Relaxed point defects in CrN32Mg3In28 (P1)

Each is one defect in a periodic cell, named by the atoms that it adds and removes. Nearby atoms may have rearranged, and its site needn't be the most stable one. Unless it was free, the lattice is the bulk crystal's, which may come from another functional.

One interstitial Cu atom (Cr2CuIn56Mg6N64, net moment 0.7 μB), relaxed in r2SCAN with the lattice free:
129
Lattice="0.0018 0.0009 -11.3531 7.0534 -12.2172 -0.0002 -21.1621 12.2158 -17.0271" pbc="T T T"
N -15.822 3.005 -26.238
N -17.622 6.109 -26.229
In -12.405 -0.963 -25.729
Mg -14.163 1.956 -25.727
In -15.857 5.034 -25.571
In -17.632 8.155 -25.562
Cu -12.389 1.048 -23.698
N -14.24 1.587 -23.399
N -15.843 5.038 -23.394
N -17.654 8.181 -23.391
N -19.765 11.335 -23.347
In -8.807 -3.017 -22.714
In -17.618 6.106 -22.72
In -14.113 6.128 -22.704
Mg -10.365 0.019 -22.585
In -12.171 3.248 -22.517
N -8.818 -3.051 -20.555
N -10.615 -0.015 -20.573
N -17.617 6.109 -20.557
N -15.794 2.992 -20.537
N -12.412 3.008 -20.452
N -14.103 6.104 -20.548
N -19.414 9.211 -20.547
In -7.051 -4.067 -19.871
In -12.393 -0.956 -19.938
Mg -14.127 1.964 -19.944
In -15.853 5.036 -19.889
In -17.632 8.154 -19.882
In -8.839 -1.013 -19.836
In -10.601 1.998 -19.815
In -12.357 5.081 -19.818
N -3.496 -4.05 -17.711
N -8.901 -0.986 -17.693
N -5.255 -1.006 -17.72
N -14.111 1.701 -17.731
N -10.588 1.975 -17.679
N -7.05 2.032 -17.73
N -15.857 5.038 -17.72
N -12.361 5.03 -17.667
N -8.817 5.086 -17.723
N -14.116 8.141 -17.709
N -17.664 8.176 -17.716
N -19.69 11.365 -17.711
In -7.09 -0.02 -17.051
In -8.838 3.028 -17.054
In -8.824 -3.012 -17.033
In -5.29 -3.05 -17.037
Mg -10.609 0.019 -17.05
In -12.359 2.947 -17.022
In -17.623 6.105 -17.041
In -14.115 6.102 -17.019
In -10.584 6.103 -17.029
N -10.613 -0.025 -14.961
N 1.79 -9.172 -14.887
N 0.006 -6.094 -14.88
N -8.819 -3.052 -14.873
N -5.288 -3.054 -14.88
N -1.755 -2.964 -14.85
N -7.052 -0.018 -14.884
N -3.45 -0.038 -14.866
N -12.436 2.975 -14.858
N -8.809 3.054 -14.882
N -14.109 6.102 -14.863
N -10.594 6.114 -14.865
In -10.591 2.019 -14.298
In -1.766 -7.124 -14.207
In -7.051 -4.071 -14.2
In -3.499 -4.038 -14.21
In -0.033 -4.047 -14.204
In -8.854 -1 -14.195
In -5.248 -1.004 -14.217
In -7.037 2.023 -14.219
In -12.357 5.025 -14.233
N -1.481 -0.854 -12.068
N -10.641 1.944 -12.067
N -7.055 2.025 -12.054
N -3.513 2.026 -12.058
N -12.329 5.136 -12.055
N 1.77 -7.126 -12.047
N -7.047 -4.062 -12.037
N 0 -4.055 -12.043
N -3.468 -3.997 -12.038
N -8.827 -0.998 -12.038
N -5.211 -1.002 -12.046
N -8.828 5.08 -12.039
In 5.317 -9.227 -11.358
In 0.004 -6.107 -11.363
In -3.495 -6.035 -11.356
In -5.277 -3.038 -11.356
In -7.03 -0.027 -11.373
In -8.821 3.027 -11.384
In -5.28 3.044 -11.368
In -1.708 -2.962 -11.327
In -3.446 0.012 -11.334
N -0.055 0.001 -9.649
N -3.544 -6.098 -9.192
N -0.004 -6.101 -9.202
N -5.287 -3.053 -9.198
N -1.747 -2.953 -9.177
N 1.748 -3.025 -9.207
N -7.055 -0.019 -9.206
N -3.443 -0.036 -9.189
N -8.851 3.03 -9.225
N -5.28 3.042 -9.207
Mg -1.719 -0.976 -8.602
In 1.768 -7.133 -8.532
In -0.036 -4.051 -8.531
In -3.49 -4.028 -8.53
In -5.244 -1 -8.537
In -7.056 2.024 -8.538
In -3.49 2.008 -8.547
In -8.829 5.077 -8.532
N 3.55 -10.192 -6.379
N 1.775 -7.126 -6.37
N 0.003 -4.055 -6.367
N -1.547 -0.912 -6.366
In 0.002 -6.113 -5.69
In 1.742 -3.03 -5.679
Cr -0.123 -0.078 -5.712
In -3.502 0.009 -5.651
In -5.284 3.041 -5.696
In 5.303 -9.211 -5.646
In -1.74 -3.034 -5.638
N -0.089 -0.03 -3.979
In 1.772 -7.133 -2.857
Mg -1.746 -0.994 -2.902
In -3.484 2.003 -2.867
Cr -0.018 0 -0.079
In 1.736 -3.007 -0.026
